Relaxed surfaces of C3Mn6Sb2 (P42/m)

Miller indices refer to the conventional cell with roughly a = 9.8 Å, c = 3.0 Å. A slab's termination, or an adsorbate's site, needn't be the most stable one. Unless it was free, the lattice is the bulk crystal's, which may come from another functional.

A (100) slab (12 C, 24 Mn and 8 Sb atoms, net moment 65.1 μB), relaxed in r2SCAN with the first 26 atoms held:
44
Lattice="3.006 0 0 0 9.9192 0 0 0 33.3889" pbc="T T F"
Mn 1.503 1.041 11.484
Mn 1.503 5.76 11.733
Mn 0 8.503 11.859
Mn 0 3.236 12.127
C 1.503 7.575 12.779
C 0 4.96 12.9
C 1.503 2.344 13.022
Mn 0 6.683 13.674
Mn 0 1.416 13.942
Mn 1.503 4.159 14.067
Mn 1.503 8.878 14.317
C 0 9.798 15.245
Sb 1.503 6.49 15.975
Mn 1.503 0.774 16.136
Sb 0 3.074 16.33
Mn 0 8.752 17.059
C 1.503 0 17.86
Mn 0 1.167 18.661
Sb 0 6.845 19.39
Mn 1.503 9.145 19.584
Sb 1.503 3.429 19.746
C 0 0.121 20.475
Mn 1.503 1.041 21.403
Mn 1.503 5.76 21.653
Mn 0 8.503 21.778
Mn 0 3.236 22.046
Mn 0 9.079 7.295
C 1.503 0.271 7.95
Mn 0 1.248 8.895
Sb 0 6.826 9.317
Mn 1.503 9.114 9.698
Sb 1.503 3.479 9.776
C 0 0.106 10.606
C 1.503 7.576 22.708
C 0 4.95 22.826
C 1.503 2.353 22.941
Mn 0 6.661 23.581
Mn 0 1.39 23.81
Mn 1.503 4.174 24.036
Mn 1.503 8.865 24.264
C 0 9.751 25.156
Sb 1.503 6.588 25.824
Mn 1.503 0.772 26.027
Sb 0 3.101 26.316

A (121) slab (30 C, 60 Mn and 20 Sb atoms, net moment 162.7 μB), relaxed in r2SCAN:
110
Lattice="10.3647 0 0 1.7436 11.4671 0 0 0 26.7157" pbc="T T F"
Sb 9.461 10.221 6.146
Sb 7.6 3.696 7.424
Mn 7.259 1.092 7.586
Mn 10.747 8.204 7.688
Mn 7.419 10.288 7.869
Mn 9.977 4.991 7.994
C 5.506 0.72 8.337
C 1.935 0.883 8.312
Mn 10.476 1.775 8.33
C 1.019 6.497 8.376
C 1.744 9.394 8.416
Mn 10.739 10.751 8.375
Mn 2.605 2.669 8.629
C 0.883 3.574 8.569
Sb 5.08 9.12 8.707
Mn 2.651 7.67 8.937
Mn 3.019 10.759 8.979
Mn 3.75 0.407 9.088
C 8.634 0.983 9.078
Sb 4.345 5.063 9.073
Mn 5.397 2.477 9.212
Mn 1.83 5.046 9.206
Sb 9.017 8.898 9.611
Mn 8.16 2.613 9.991
Mn 6.842 0.264 10.12
C 3.623 2.01 10.204
Sb 8.169 5.31 10.158
Mn 10.786 6.711 10.432
Mn 11.634 9.476 10.407
Mn 10.715 3.481 10.541
Mn 9.756 0.716 10.708
C 6.513 2.178 10.854
C 2.083 7.886 10.92
C 2.635 10.85 10.869
C 1.56 4.966 11.042
Mn 3.127 3.622 11.229
Mn 2.241 0.871 11.279
Sb 6.25 10.46 11.344
Mn 3.709 9.106 11.396
Mn 2.907 6.313 11.509
C 9.381 2.418 11.587
Mn 4.854 1.749 11.67
Mn 6.158 4.031 11.694
Sb 5.516 6.809 11.934
Sb 9.97 10.409 12.337
Mn 7.664 1.774 12.51
Mn 8.993 4.059 12.557
C 4.442 3.37 12.683
Sb 9.242 6.773 12.739
Mn 2.304 10.944 12.756
Mn 1.185 4.992 12.948
Mn 1.452 8.085 12.895
Mn 0.34 2.186 13.065
C 1.833 0.853 13.267
C 7.362 3.609 13.358
C 2.526 6.364 13.448
C 3.051 9.342 13.358
Mn 4.019 5.032 13.651
Mn 3.174 2.225 13.768
Mn 4.65 10.599 13.821
Sb 5.481 0.444 13.977
C 10.282 3.847 14.033
Mn 3.799 7.74 13.96
Mn 5.731 3.158 14.159
Mn 7.06 5.444 14.206
Sb 6.498 8.275 14.379
Sb 9.208 0.408 14.781
Mn 8.566 3.186 15.022
Mn 9.87 5.468 15.045
C 5.343 4.8 15.129
Mn 1.452 0.904 15.207
Mn 2.394 9.579 15.32
Mn 2.118 6.346 15.437
Sb 10.218 8.224 15.372
Mn 1.232 3.595 15.487
C 2.799 2.252 15.674
C 3.468 7.835 15.846
C 4.02 10.798 15.795
C 8.211 5.039 15.862
Mn 4.967 6.501 16.007
Mn 4.009 3.736 16.174
Mn 3.938 0.506 16.284
Mn 4.833 9.208 16.309
C 11.101 5.207 16.512
Sb 6.555 1.907 16.558
Mn 7.882 6.953 16.595
Mn 6.564 4.604 16.724
Sb 7.45 9.786 17.105
Mn 2.529 2.171 17.51
Mn 9.327 4.74 17.504
Sb 10.379 2.154 17.643
C 6.09 6.234 17.637
Mn 10.973 6.811 17.627
Mn 3.084 7.925 17.737
Mn 3.451 11.014 17.778
Sb 11.387 9.564 18.009
C 3.476 3.643 18.147
Mn 1.754 4.548 18.087
C 3.34 0.72 18.34
Mn 5.728 7.934 18.34
C 4.359 9.29 18.3
Mn 4.247 5.442 18.385
C 2.424 6.334 18.404
C 9.218 6.497 18.379
Mn 4.747 2.226 18.722
Mn 9.049 8.397 18.847
Mn 5.72 10.48 19.028
Mn 7.465 6.125 19.13
Sb 7.124 3.521 19.291
Sb 7.007 8.463 20.57

A (301) slab (30 C, 60 Mn and 20 Sb atoms, net moment 168.5 μB), relaxed in r2SCAN:
110
Lattice="9.9192 0 0 0 13.4058 0 0 0 26.224" pbc="T T F"
Mn 8.199 12.709 7.427
Sb 6.797 5.046 7.482
Mn 8.894 10 7.615
C 7.395 0.988 7.814
C 9.798 11.658 8.035
Mn 6.593 2.583 8.297
Mn 8.716 6.928 8.299
Sb 6.551 10.855 8.392
Mn 5.677 0.151 8.503
Sb 3.004 6.271 8.58
C 9.81 8.635 8.62
Mn 0.828 13.297 8.561
C 4.869 2.012 8.69
Sb 3.159 12.154 8.949
Mn 8.901 4.116 9.02
Mn 4.124 3.826 9.127
Mn 3.164 1.424 9.248
Mn 0.995 10.321 9.212
C 9.915 5.742 9.362
Mn 8.311 1.206 9.548
C 2.317 3.081 9.753
Sb 6.395 7.216 9.826
Mn 0.812 7.439 9.788
Mn 8.908 11.983 9.858
C 7.511 2.93 9.95
Mn 1.464 4.766 10.225
C 9.896 0.29 10.313
Mn 6.625 4.602 10.409
Mn 8.691 9.044 10.371
Sb 3.131 8.577 10.557
Mn 5.714 2.113 10.732
Mn 0.973 1.984 10.751
C 9.821 10.71 10.899
C 4.934 3.997 10.988
Mn 8.922 6.082 11.135
Sb 6.717 12.8 11.095
Mn 4.156 5.878 11.201
Mn 1.137 12.339 11.402
C 9.859 7.785 11.532
Mn 3.224 3.402 11.561
Mn 8.442 3.263 11.651
Sb 3.356 0.651 11.812
Mn 9.076 0.624 12.034
C 2.365 5.128 11.961
Sb 6.451 9.34 12.041
Mn 0.804 9.476 12.004
C 7.535 4.961 12.1
Mn 1.49 6.859 12.371
C 0.059 2.31 12.494
Mn 6.668 6.642 12.563
Mn 8.721 11.12 12.578
Mn 5.747 4.172 12.888
Sb 3.107 10.649 12.867
Mn 0.988 4.031 12.96
C 4.96 6.066 13.112
C 0 12.769 13.112
Mn 4.172 7.96 13.336
Mn 8.931 8.102 13.264
Sb 6.812 1.484 13.357
Mn 1.199 1.013 13.646
Mn 3.251 5.491 13.661
C 9.86 9.823 13.73
Mn 8.429 5.273 13.853
C 2.384 7.172 14.124
Mn 9.115 2.657 14.22
Sb 3.468 2.793 14.183
Mn 0.843 11.508 14.19
C 7.554 7.005 14.263
Sb 6.564 11.482 14.412
Mn 1.478 8.869 14.573
C 0.06 4.348 14.692
Mn 6.695 8.731 14.663
Mn 8.782 13.2 14.822
Mn 5.763 6.255 15.023
Mn 0.997 6.05 15.089
Sb 3.202 12.739 15.129
C 4.985 8.135 15.236
C 0.099 1.423 15.325
Mn 4.205 10.02 15.492
Mn 8.946 10.149 15.473
Sb 6.788 3.556 15.667
Mn 3.294 7.531 15.815
Mn 1.228 3.089 15.853
C 0.023 11.843 15.911
Mn 8.455 7.367 15.999
C 2.408 9.203 16.274
Mn 1.011 0.15 16.366
Mn 9.107 4.693 16.436
Sb 3.524 4.917 16.398
C 7.603 9.052 16.471
Mn 1.608 10.927 16.676
C 0.004 6.39 16.862
Mn 8.924 1.812 17.013
Mn 6.755 10.709 16.976
Mn 5.795 8.306 17.097
Mn 1.018 8.017 17.204
Sb 6.76 13.384 17.275
C 5.05 10.12 17.534
C 0.109 3.498 17.604
Sb 6.915 5.861 17.644
Mn 4.242 11.982 17.721
Mn 9.091 12.242 17.663
Sb 3.368 1.278 17.832
Mn 1.203 5.205 17.925
Mn 3.326 9.55 17.927
C 0.122 0.474 18.189
C 2.524 11.145 18.41
Mn 1.026 2.133 18.609
Sb 3.122 7.087 18.742
Mn 1.721 12.83 18.797

A (110) slab (12 C, 24 Mn and 8 Sb atoms, net moment 65.5 μB), relaxed in r2SCAN:
44
Lattice="3.006 0 0 0 14.0279 0 0 0 27.8057" pbc="T T F"
Sb 0 11.649 7.199
Mn 0 4.747 7.339
Mn 1.503 9.819 8.534
C 1.503 5.248 8.572
C 0 8.525 8.624
Mn 1.503 7.264 8.85
Sb 1.503 0.389 9.214
Mn 1.503 3.251 9.199
Mn 0 5.331 9.872
Mn 0 11.917 10.01
C 1.503 10.511 10.323
C 0 3.549 10.541
Mn 0 9.136 10.654
Mn 0 1.758 11.145
Sb 1.503 6.798 11.664
Mn 1.503 3.764 11.941
Mn 1.503 11.227 12.061
C 0 12.484 12.061
Mn 1.503 13.77 12.067
C 1.503 1.721 12.4
Sb 0 9.511 13.558
Mn 0 1.669 13.718
Mn 0 12.359 14.088
Sb 0 4.517 14.248
C 1.503 12.307 15.406
Mn 1.503 0.258 15.739
C 0 1.544 15.745
Mn 1.503 2.801 15.745
Mn 1.503 10.263 15.865
Sb 1.503 7.23 16.142
Mn 0 12.27 16.661
Mn 0 4.891 17.152
C 0 10.479 17.265
C 1.503 3.517 17.483
Mn 0 2.111 17.796
Mn 0 8.697 17.934
Mn 1.503 10.777 18.607
Sb 1.503 13.639 18.592
Mn 1.503 6.764 18.956
C 0 5.503 19.182
C 1.503 8.78 19.234
Mn 1.503 4.209 19.272
Mn 0 9.281 20.467
Sb 0 2.379 20.607

A (210) slab (18 C, 36 Mn and 12 Sb atoms, net moment 100.5 μB), relaxed in r2SCAN with the first 29 atoms held:
66
Lattice="3.006 0 0 0 22.1801 0 0 0 28.1843" pbc="T T F"
Mn 0 2.703 11.576
Sb 1.503 11.616 11.721
Mn 0 14.124 11.68
C 1.503 15.526 11.874
Sb 1.503 19.436 12.027
Mn 0 16.928 12.069
Mn 0 6.169 12.172
Mn 1.503 0.194 12.69
C 1.503 2.285 12.814
Mn 1.503 4.138 13.607
Sb 0 8.719 13.567
Mn 1.503 15.605 13.762
Mn 0 1.888 14.013
C 0 5.376 14.025
C 0 0 14.092
C 0 16.804 14.159
Mn 0 20.292 14.171
Mn 1.503 6.575 14.422
Sb 0 13.461 14.618
Mn 1.503 18.042 14.578
C 1.503 19.895 15.37
Mn 1.503 21.986 15.494
Mn 0 16.011 16.012
Mn 0 5.252 16.116
Sb 1.503 2.744 16.157
C 1.503 6.654 16.31
Mn 0 8.056 16.505
Sb 1.503 10.564 16.463
Mn 0 19.477 16.608
Mn 0 1.522 7.046
Mn 0 11.053 6.991
C 1.503 2.775 7.302
Sb 1.503 6.43 7.38
Mn 0 4.051 7.783
C 1.503 11.154 8.32
Mn 1.503 9.056 8.352
Mn 1.503 2.385 9.323
Mn 1.503 12.981 9.269
Sb 0 17.641 9.284
Mn 0 10.821 9.567
C 0 14.241 9.557
Mn 0 6.997 9.699
C 0 8.91 9.693
C 0 3.577 9.796
Mn 1.503 15.481 9.936
Sb 0 0.139 10.005
Mn 1.503 4.767 10.263
C 1.503 6.63 10.931
Mn 1.503 8.69 11.108
Mn 1.503 13.492 17.054
C 1.503 15.59 17.256
Mn 1.503 17.42 18.12
Sb 0 22.062 18.054
Mn 1.503 6.699 18.249
C 0 13.262 18.466
Mn 0 15.165 18.452
C 0 18.641 18.509
C 0 7.938 18.629
Mn 0 11.347 18.618
Sb 0 4.539 18.901
Mn 1.503 9.197 18.924
Mn 1.503 19.862 18.853
Mn 1.503 13.148 19.818
C 1.503 11.031 19.871
Sb 1.503 15.81 20.644
Mn 0 11.172 21.198

A (310) slab (24 C, 48 Mn and 16 Sb atoms, net moment 134.1 μB), relaxed in r2SCAN with the first 49 atoms held:
88
Lattice="3.006 0 0 0 31.3673 0 0 0 29.6501" pbc="T T F"
C 0 13.173 11.361
C 1.503 5.399 11.609
Mn 0 1.464 11.696
Mn 1.503 14.304 11.924
Mn 1.503 7.451 12.028
Mn 1.503 30.19 12.444
Mn 1.503 23.336 12.548
Mn 0 4.81 12.776
C 1.503 0.875 12.862
Sb 1.503 10.266 13.1
Sb 0 21.093 13.091
C 0 24.467 13.11
Mn 0 12.755 13.413
Mn 0 27.919 13.615
Mn 1.503 25.634 13.7
C 1.503 14.115 13.804
C 0 29.799 13.804
Mn 1.503 2.597 13.909
Mn 0 0.312 13.993
Mn 0 15.476 14.195
C 0 3.763 14.498
Sb 0 7.137 14.517
Sb 1.503 17.965 14.509
C 1.503 27.356 14.746
Mn 0 23.421 14.832
Mn 1.503 4.894 15.061
Mn 1.503 29.408 15.165
Mn 1.503 20.78 15.581
Mn 1.503 13.926 15.684
Mn 0 26.767 15.913
C 1.503 22.832 15.999
Sb 1.503 0.856 16.237
Sb 0 11.683 16.228
C 0 15.057 16.247
Mn 0 3.345 16.55
Mn 1.503 16.224 16.836
Mn 0 18.509 16.752
C 1.503 4.705 16.941
C 0 20.389 16.941
Mn 1.503 24.554 17.046
Mn 0 22.269 17.13
Mn 0 6.065 17.332
Sb 1.503 8.555 17.645
C 0 25.72 17.635
Sb 0 29.095 17.654
C 1.503 17.946 17.883
Mn 0 14.011 17.969
Mn 1.503 26.851 18.198
Mn 1.503 19.998 18.301
Mn 0 0.883 7.077
C 1.503 2.102 7.465
Mn 0 3.307 8.109
Sb 1.503 5.718 8.059
Mn 0 10.382 8.333
Mn 1.503 1.46 9.415
Mn 1.503 8.201 9.37
C 1.503 10.285 9.66
Sb 0 30.523 9.753
C 0 2.57 10.047
Mn 0 22.546 10.269
Mn 0 5.953 10.434
C 1.503 23.804 10.555
Mn 1.503 3.673 10.676
C 0 7.857 10.677
Mn 0 9.77 10.845
Mn 1.503 11.958 10.865
Mn 0 25.03 11.142
Sb 1.503 27.439 11.295
Sb 0 16.525 11.534
Mn 1.503 11.37 18.646
Mn 1.503 4.475 18.866
Mn 0 17.307 19.022
C 1.503 13.419 19.142
Sb 0 2.247 19.208
Sb 1.503 22.885 19.278
C 0 5.649 19.418
Mn 1.503 6.853 19.888
Mn 0 9.026 19.89
C 0 10.942 20.011
Mn 0 12.829 20.266
Mn 1.503 15.106 20.261
C 0 16.262 20.81
Sb 0 19.728 20.807
C 1.503 8.535 21.085
Mn 1.503 10.638 21.333
Mn 1.503 17.437 21.297
Mn 0 8.485 22.418
Sb 1.503 13.156 22.528

A (320) slab (24 C, 48 Mn and 16 Sb atoms, net moment 135 μB), relaxed in r2SCAN with the first 41 atoms held:
88
Lattice="3.006 0 0 0 35.7643 0 0 0 28.1973" pbc="T T F"
Mn 0 9.669 11.367
C 1.503 35.031 11.523
Sb 0 28.553 11.575
Sb 1.503 4.354 11.681
Mn 1.503 19.177 11.728
C 0 20.457 11.99
Mn 1.503 21.697 12.235
Mn 0 16.995 12.411
Mn 0 31.257 12.642
C 0 15.131 12.723
Mn 0 34.769 12.804
Mn 0 13.267 13.035
Mn 1.503 8.566 13.211
C 0 9.805 13.457
Mn 1.503 11.085 13.718
Sb 1.503 25.908 13.765
Sb 0 1.709 13.871
C 1.503 30.996 13.923
Mn 1.503 15.112 14.138
Mn 0 20.594 14.08
C 1.503 22.009 14.099
Mn 0 23.424 14.118
Mn 1.503 28.906 14.059
Sb 0 6.544 14.326
C 1.503 13.022 14.275
Sb 1.503 18.11 14.432
Mn 1.503 32.932 14.479
C 0 34.213 14.741
Mn 1.503 35.452 14.986
Mn 0 30.75 15.162
Mn 0 9.248 15.393
C 0 28.887 15.474
Mn 0 12.761 15.555
Mn 0 27.023 15.786
Mn 1.503 22.321 15.962
C 0 23.56 16.208
Sb 1.503 3.899 16.516
Mn 1.503 24.841 16.469
Sb 0 15.464 16.622
C 1.503 8.987 16.674
Mn 0 34.349 16.831
Mn 0 3.164 7.059
Sb 1.503 34.395 8.185
C 1.503 3.467 8.358
Sb 0 10.009 8.516
Mn 1.503 1.373 8.674
Mn 1.503 5.402 9.072
C 0 6.687 9.216
Mn 1.503 7.959 9.44
Mn 0 3.309 9.64
Mn 0 16.946 9.821
C 0 1.429 10.03
Mn 0 35.308 10.281
Mn 1.503 30.604 10.463
C 0 31.858 10.65
Sb 1.503 12.228 10.939
Mn 1.503 33.115 10.887
C 1.503 17.194 11.12
Mn 0 6.836 11.344
C 1.503 8.237 11.346
Mn 1.503 15.081 11.339
Sb 0 23.736 11.262
Mn 1.503 1.376 11.46
Mn 1.503 6.91 16.746
Mn 0 1.42 16.848
C 1.503 0.019 16.85
Sb 0 20.28 16.936
Mn 1.503 28.937 16.863
Mn 1.503 10.908 17.088
C 1.503 26.823 17.077
Sb 1.503 31.792 17.262
C 0 12.138 17.435
Mn 1.503 13.391 17.78
Mn 0 8.763 17.952
C 0 6.856 18.178
Mn 0 27.074 18.376
Mn 0 4.97 18.545
Mn 1.503 0.306 18.755
C 0 1.58 18.974
Mn 1.503 2.865 19.111
Mn 1.503 6.87 19.52
Mn 0 11.848 19.467
Sb 0 34.022 19.683
C 1.503 4.797 19.824
C 1.503 13.151 19.841
Mn 0 14.391 20.099
Sb 1.503 9.559 20.203
Mn 0 5.065 21.129

A (320) slab (24 C, 48 Mn and 16 Sb atoms, net moment 132.6 μB), relaxed in r2SCAN with the first 41 atoms held:
88
Lattice="3.006 0 0 0 35.7643 0 0 0 28.1973" pbc="T T F"
Mn 0 9.669 11.367
C 1.503 35.031 11.523
Sb 0 28.553 11.575
Sb 1.503 4.354 11.681
Mn 1.503 19.177 11.728
C 0 20.457 11.99
Mn 1.503 21.697 12.235
Mn 0 16.995 12.411
Mn 0 31.257 12.642
C 0 15.131 12.723
Mn 0 34.769 12.804
Mn 0 13.267 13.035
Mn 1.503 8.566 13.211
C 0 9.805 13.457
Mn 1.503 11.085 13.718
Sb 1.503 25.908 13.765
Sb 0 1.709 13.871
C 1.503 30.996 13.923
Mn 1.503 15.112 14.138
Mn 0 20.594 14.08
C 1.503 22.009 14.099
Mn 0 23.424 14.118
Mn 1.503 28.906 14.059
Sb 0 6.544 14.326
C 1.503 13.022 14.275
Sb 1.503 18.11 14.432
Mn 1.503 32.932 14.479
C 0 34.213 14.741
Mn 1.503 35.452 14.986
Mn 0 30.75 15.162
Mn 0 9.248 15.393
C 0 28.887 15.474
Mn 0 12.761 15.555
Mn 0 27.023 15.786
Mn 1.503 22.321 15.962
C 0 23.56 16.208
Sb 1.503 3.899 16.516
Mn 1.503 24.841 16.469
Sb 0 15.464 16.622
C 1.503 8.987 16.674
Mn 0 34.349 16.831
Mn 0 3.241 7.067
Sb 1.503 34.732 7.772
C 1.503 3.498 8.378
Sb 0 10.023 8.515
Mn 1.503 1.457 8.725
Mn 0 32.736 8.951
Mn 1.503 5.419 9.095
C 0 6.7 9.222
Mn 1.503 7.974 9.441
Mn 0 3.328 9.653
Mn 0 16.944 9.823
C 0 1.431 10.026
Mn 0 35.254 10.218
Mn 1.503 30.596 10.397
C 0 31.846 10.709
Sb 1.503 12.229 10.947
C 1.503 17.194 11.121
Mn 1.503 33.089 11.205
Mn 0 6.838 11.347
C 1.503 8.241 11.347
Mn 1.503 15.08 11.339
Sb 0 23.738 11.262
Mn 1.503 1.342 11.464
Mn 1.503 6.93 16.742
Mn 0 1.42 16.848
C 1.503 0.02 16.85
Sb 0 20.28 16.934
Mn 1.503 28.936 16.858
Mn 1.503 10.917 16.981
C 1.503 26.824 17.077
Sb 1.503 31.79 17.258
C 0 12.128 17.398
Mn 1.503 13.352 17.87
Mn 0 8.796 17.982
C 0 6.869 18.169
Mn 0 27.074 18.375
Mn 0 4.975 18.536
Mn 1.503 0.309 18.755
C 0 1.584 18.972
Mn 1.503 2.871 19.107
Mn 0 11.726 19.319
Mn 1.503 6.875 19.503
C 1.503 12.749 19.652
Sb 0 34.022 19.681
C 1.503 4.803 19.814
Sb 1.503 9.498 20.299
Mn 0 5.07 21.118

A (311) slab (30 C, 60 Mn and 20 Sb atoms, net moment 168.9 μB), relaxed in r2SCAN with the first 47 atoms held:
110
Lattice="10.3647 0 0 -2.6154 13.1482 0 0 0 26.887" pbc="T T F"
Mn 7.438 7.627 11.066
Mn 4.65 8.386 11.367
Sb 4.032 0.792 11.481
Sb 0.327 1.354 11.585
C 3.326 9.848 11.645
C 5.018 13.075 11.598
Mn 7.994 4.638 11.808
Mn 5.701 5.909 11.863
Mn 1.59 8.714 11.935
Mn 2.037 11.298 11.948
C 0.387 10.386 12.078
Mn -1.262 9.474 12.209
Mn -0.815 12.058 12.222
Mn 8.054 1.714 12.294
Mn 5.761 2.985 12.349
C 7.813 10.923 12.512
Sb 3.064 6.269 12.572
C 6.121 7.696 12.559
Sb -0.641 6.831 12.676
Mn 6.489 12.385 12.79
Mn 3.701 13.144 13.091
C 6.442 4.756 13.164
Mn 6.566 9.516 13.236
Mn 3.778 10.275 13.537
Sb 3.16 2.681 13.651
C 6.762 1.816 13.769
Sb -0.545 3.242 13.756
C 2.454 11.737 13.815
Mn 7.122 6.526 13.978
Mn 4.829 7.797 14.033
Mn 3.781 0.038 14.118
Mn 0.718 10.602 14.105
C -0.484 12.274 14.249
Mn 0.929 0.798 14.393
Mn -2.134 11.362 14.38
Mn 7.182 3.603 14.464
Mn 4.889 4.874 14.519
Sb 2.192 8.158 14.742
C 5.25 9.584 14.729
C 6.941 12.812 14.682
Sb -1.513 8.719 14.847
Mn 8.233 1.125 14.96
Mn 5.445 1.884 15.261
C 5.57 6.644 15.334
Mn 5.695 11.404 15.406
Mn 2.907 12.163 15.708
Sb 2.288 4.569 15.821
Sb 3.512 10.279 7.124
Mn 4.925 12.257 8.252
C 8.065 0.87 8.922
Mn 5.439 9.466 8.896
Sb 2.172 12.059 9.039
Mn 5.449 6.637 9.342
Sb -0.791 4.91 9.362
C 4.132 8.054 9.402
C 6.023 11.216 9.508
Sb -1.408 12.354 9.45
Mn 6.66 4.16 9.636
Mn 2.849 9.477 9.713
Mn 8.829 2.433 9.784
Mn 2.577 6.868 9.845
Sb 4.03 4.43 9.923
C 1.251 8.433 9.866
Mn -0.423 7.481 10.035
Mn 0.042 10.061 10.098
Mn 6.554 1.005 10.222
Mn 6.351 12.968 10.195
C -1.673 8.983 10.325
C 7 5.885 10.393
Mn 7.43 10.459 10.61
C 7.257 2.845 10.947
Mn 4.626 11.226 11.018
C 5.909 3.71 15.909
Sb 8.972 5.194 15.944
C 4.169 0.47 15.95
Mn 6.309 8.418 16.121
Mn 2.876 1.933 16.191
Mn 3.925 9.648 16.245
Mn -0.177 12.469 16.285
C 1.246 1.01 16.389
Mn 0.035 2.695 16.491
Mn 9.97 0.067 16.57
Mn 6.41 5.509 16.597
Mn 4.076 6.751 16.696
C 8.675 1.49 16.832
C 4.343 11.425 16.924
Sb 1.177 10.035 16.971
Mn 7.359 2.95 17.082
Sb 8.071 10.653 17.099
Mn 4.596 3.743 17.379
Mn 7.442 0.059 17.564
C 4.762 8.538 17.564
Mn 4.563 0.931 17.809
C 3.299 2.383 18.105
C 5.009 5.524 18.115
Mn 5.547 10.34 18.169
Mn 1.57 1.278 18.366
Mn 2.06 3.857 18.391
Mn 2.931 11.604 18.364
C 0.385 2.932 18.616
Sb 8.13 6.906 18.581
Mn 9.144 1.908 18.687
Mn 9.402 4.438 18.657
Mn 5.554 7.273 18.755
C 6.008 0.233 18.86
Mn 6.584 4.73 19.123
Sb 0.398 12.199 19.086
C 7.897 3.27 19.154
Sb 6.85 12.578 19.346
Mn 6.475 1.964 19.448

A (410) slab (30 C, 60 Mn and 20 Sb atoms, net moment 168.3 μB), relaxed in r2SCAN with the first 71 atoms held:
110
Lattice="3.006 0 0 0 40.898 0 0 0 30.6168" pbc="T T F"
Mn 0 9.077 11.575
Mn 1.503 11.362 11.666
Mn 0 0.779 11.779
Mn 1.503 32.145 11.9
C 1.503 4.709 11.994
Mn 0 21.528 11.952
C 0 12.48 12.343
Sb 0 29.867 12.27
Mn 1.503 38.986 12.322
C 1.503 22.855 12.445
C 0 33.23 12.548
Mn 1.503 6.723 12.569
Sb 0 15.843 12.621
C 1.503 0.102 12.897
Mn 0 24.181 12.939
Mn 1.503 13.564 12.991
Mn 0 4.032 13.112
Mn 1.503 34.348 13.225
Mn 0 36.632 13.316
Sb 1.503 26.639 13.443
C 0 38.492 13.648
Sb 1.503 9.448 13.854
Mn 0 40.352 13.981
Mn 1.503 1.739 14.072
Mn 0 32.054 14.184
Mn 1.503 22.522 14.305
Mn 0 11.905 14.357
C 1.503 35.984 14.4
C 0 2.857 14.749
Sb 0 20.244 14.676
Mn 1.503 29.363 14.728
C 1.503 13.232 14.851
Sb 0 6.22 15.027
C 0 23.606 14.953
Mn 1.503 37.998 14.975
Mn 0 14.558 15.345
C 1.503 31.377 15.302
Mn 1.503 3.941 15.397
Mn 0 35.307 15.518
Mn 1.503 24.725 15.63
Mn 0 27.009 15.721
Sb 1.503 17.016 15.849
C 0 28.869 16.054
Sb 1.503 40.723 16.259
Mn 0 30.729 16.387
Mn 1.503 33.014 16.478
Mn 0 22.431 16.59
Mn 1.503 12.899 16.711
Mn 0 2.282 16.763
C 1.503 26.361 16.806
Sb 0 10.621 17.081
Mn 1.503 19.74 17.133
C 0 34.132 17.155
C 1.503 3.609 17.257
C 0 13.983 17.359
Mn 1.503 28.375 17.381
Sb 0 37.495 17.432
C 1.503 21.754 17.708
Mn 0 4.935 17.751
Mn 1.503 35.216 17.803
Mn 0 25.684 17.924
Mn 1.503 15.101 18.036
Mn 0 17.386 18.127
Sb 1.503 7.393 18.254
C 0 19.246 18.46
Sb 1.503 31.099 18.665
Mn 0 21.106 18.793
Mn 1.503 23.391 18.884
Mn 0 12.808 18.996
Mn 1.503 3.276 19.117
C 1.503 16.738 19.212
Mn 0 0.52 7.141
C 1.503 1.714 7.606
Mn 0 2.869 8.333
Sb 1.503 5.271 8.48
Mn 0 9.913 9.124
Mn 1.503 0.942 9.507
Mn 0 31.524 9.578
Sb 0 39.518 9.666
C 1.503 32.759 9.949
Mn 1.503 7.655 9.955
C 0 2.004 10.217
C 1.503 9.701 10.43
Mn 0 33.938 10.627
Mn 1.503 3.06 10.925
Mn 0 5.34 10.867
Sb 1.503 36.329 10.966
C 0 7.208 11.243
Sb 0 1.034 19.338
Mn 1.503 10.127 19.47
C 0 24.452 19.568
C 0 4.382 19.78
Mn 1.503 18.787 19.821
Sb 0 27.893 19.883
C 1.503 12.133 20.122
Mn 1.503 25.561 20.206
Mn 0 16.02 20.3
Mn 1.503 5.537 20.362
Mn 0 7.699 20.531
C 0 9.599 20.8
Sb 1.503 21.564 20.981
Mn 0 11.46 21.197
Mn 1.503 13.731 21.366
C 1.503 7.118 21.685
C 0 14.843 22.002
Mn 1.503 9.196 22.096
Sb 0 18.301 22.289
Mn 1.503 15.977 22.579
Mn 0 6.965 23.01
Sb 1.503 11.617 23.478
